Relaxed structures: I-42d MgGeP2(001) on P21/c Ca3WO6(001)

1 cell of MgGeP2(001) on 1 of Ca3WO6(001), with [100] along [100]; the film is strained by +1.1% and −4.0% in the plane and +2.1% along its normal. The learned potential PET-MAD placed the film on the substrate, for up to three pairs of terminations. DFT then relaxed up to 6 Å on each side of the interface, with the rest of the substrate held and the rest of the film rigid, and the same atoms of each slab alone.

The interface (15 Ca, 7 Ge, 7 Mg, 30 O, 14 P and 5 W atoms), relaxed in r2SCAN+rVV10:
78
Lattice="5.5181 0 0 0 5.8114 0 0 0 51.84" pbc="T T F"
O 0.948 4.418 6.768
O 1.636 1.131 7.298
Ca 2.792 3.073 7.338
W 0.288 5.799 7.737
O 4.601 1.487 7.931
O 4.194 4.713 8.043
Ca 3.065 0.414 9.398
O 0.895 5.412 9.408
Ca 5.452 3.156 9.458
O 2.243 2.666 9.643
O 3.798 4.499 10.937
O 4.402 1.844 11.018
W 2.839 2.919 11.453
Ca 0.091 5.791 11.527
O 1.284 3.922 11.874
O 1.936 1.302 12.036
O 3.485 3.217 13.265
Ca 0.178 2.558 13.413
Ca 2.752 5.464 13.51
O 4.964 0.311 13.658
O 0.994 4.208 14.887
O 1.647 1.016 15.049
W 0.073 0 15.453
Ca 2.833 2.906 15.453
O 4.019 4.796 15.857
O 4.671 1.604 16.02
O 0.702 5.5 17.248
Ca 2.913 0.348 17.397
Ca 5.487 3.253 17.493
O 2.18 2.595 17.642
O 3.729 4.51 18.87
O 4.381 1.89 19.032
Ca 0.049 0 19.437
W 2.808 2.906 19.437
O 1.235 3.922 19.841
O 1.887 1.302 20.003
O 3.432 3.212 21.228
Ca 0.118 2.562 21.364
Ca 2.73 5.461 21.482
O 4.937 0.33 21.608
O 0.892 4.163 22.941
O 1.59 0.959 23.023
Ca 2.759 2.887 23.409
W 5.512 5.808 23.419
O 3.908 4.814 23.68
O 4.567 1.583 23.974
Ca 2.851 0.297 25.27
Ca 5.403 3.244 25.322
O 0.487 5.524 25.305
O 1.909 2.366 25.439
P 2.671 3.44 26.52
Mg 0.467 5.728 27.355
Ge 4.037 2.048 27.782
P 2.36 0.86 28.854
P 4.985 3.909 28.864
Mg 0.893 2.367 30.249
Ge 3.564 5.194 30.205
P 4.975 0.694 31.539
P 2.254 3.941 31.623
Mg 3.608 2.321 32.908
Ge 0.849 5.223 32.939
P 2.078 0.872 34.273
P 5.135 3.767 34.277
Ge 0.851 2.32 35.621
Mg 3.606 5.227 35.639
P 4.987 1.05 36.977
P 2.23 3.589 36.979
Ge 3.608 2.317 38.342
Mg 0.849 5.226 38.311
P 2.36 0.864 39.656
P 4.882 3.74 39.7
Ge 3.62 5.247 40.962
Mg 0.833 2.223 41.124
P 2.276 3.939 42.306
P 4.851 0.693 42.528
Ge 0.522 4.764 43.506
Mg 3.637 2.587 43.952
P 0.242 3.304 45.091

The strained slab of I-42d MgGeP2(001) alone (7 Ge, 7 Mg and 14 P atoms), relaxed in r2SCAN+rVV10:
28
Lattice="5.5181 0 0 0 5.8114 0 0 0 32" pbc="T T F"
P 3.712 3.783 6.86
Ge 4.409 1.684 7.718
Mg 1.524 4.854 7.743
P 4.856 3.998 8.727
P 2.531 0.969 8.967
Mg 0.75 2.272 10.134
Ge 3.576 5.237 10.336
P 4.995 0.676 11.64
P 2.16 3.873 11.576
Mg 3.603 2.297 12.95
Ge 0.844 5.199 12.981
P 2.073 0.849 14.316
P 5.13 3.744 14.319
Ge 0.846 2.296 15.663
Mg 3.601 5.204 15.681
P 4.982 1.027 17.019
P 2.225 3.565 17.021
Ge 3.603 2.293 18.384
Mg 0.844 5.203 18.353
P 2.355 0.841 19.698
P 4.877 3.716 19.743
Ge 3.615 5.223 21.005
Mg 0.828 2.2 21.166
P 2.271 3.915 22.348
P 4.846 0.669 22.57
Ge 0.517 4.74 23.549
Mg 3.632 2.563 23.994
P 0.237 3.281 25.134

The interface (15 Ca, 7 Ge, 7 Mg, 30 O, 14 P and 5 W atoms), relaxed in r2SCAN+rVV10:
78
Lattice="5.5181 0 0 0 5.8114 0 0 0 51.84" pbc="T T F"
O 0.672 5.48 6.791
Ca 2.68 0.311 7.132
O 2.389 2.595 7.113
Ca 0.253 3.37 7.156
O 3.769 4.553 8.407
O 4.558 1.985 8.59
Ca 0.073 0.022 8.919
W 2.929 2.909 8.913
O 1.299 3.881 9.296
O 2.031 1.234 9.396
O 3.476 3.202 10.742
Ca 0.183 2.562 10.867
Ca 2.757 5.456 10.966
O 4.964 0.319 11.126
O 0.994 4.208 12.343
O 1.647 1.016 12.506
W 0.073 0 12.91
Ca 2.833 2.906 12.91
O 4.019 4.796 13.314
O 4.671 1.604 13.476
O 0.702 5.5 14.705
Ca 2.913 0.348 14.853
Ca 5.487 3.253 14.95
O 2.18 2.595 15.098
O 3.729 4.51 16.327
O 4.381 1.89 16.489
Ca 0.049 0 16.893
W 2.808 2.906 16.893
O 1.235 3.922 17.298
O 1.887 1.302 17.46
O 3.436 3.217 18.688
Ca 0.129 2.558 18.837
Ca 2.703 5.464 18.933
O 4.915 0.311 19.082
O 0.945 4.208 20.311
O 1.595 1.001 20.469
Ca 2.776 2.89 20.83
W 0.023 5.806 20.887
O 3.967 4.771 21.25
O 4.594 1.594 21.434
O 0.613 5.528 22.698
Ca 2.876 0.31 22.771
Ca 5.363 3.261 22.942
O 2.005 2.534 22.971
O 3.682 4.424 24.134
O 4.146 1.786 24.397
W 2.661 2.924 24.67
Ca 0.016 0.03 25.021
O 1.104 3.876 25.159
O 1.791 1.481 25.602
Mg 1.048 2.513 27.168
P 3.161 3.99 27.156
Ge 4.068 0.247 27.701
P 4.721 3.668 28.639
P 2.318 1.037 28.948
Mg 0.649 5.367 30.052
Ge 3.464 2.496 30.294
P 2.049 3.839 31.538
P 4.886 1.201 31.562
Ge 0.73 2.499 32.924
Mg 3.489 5.401 32.893
P 1.959 1.038 34.258
P 5.016 3.954 34.262
Mg 3.487 2.494 35.624
Ge 0.732 5.402 35.606
P 4.868 0.86 36.962
P 2.111 4.133 36.964
Mg 0.73 2.495 38.296
Ge 3.489 5.405 38.327
P 2.241 1.046 39.641
P 4.763 3.982 39.685
Ge 3.502 2.475 40.947
Mg 0.714 5.498 41.109
P 2.157 3.783 42.291
P 4.732 1.218 42.513
Ge 0.403 2.958 43.491
Mg 3.519 5.135 43.937
P 0.123 4.417 45.076
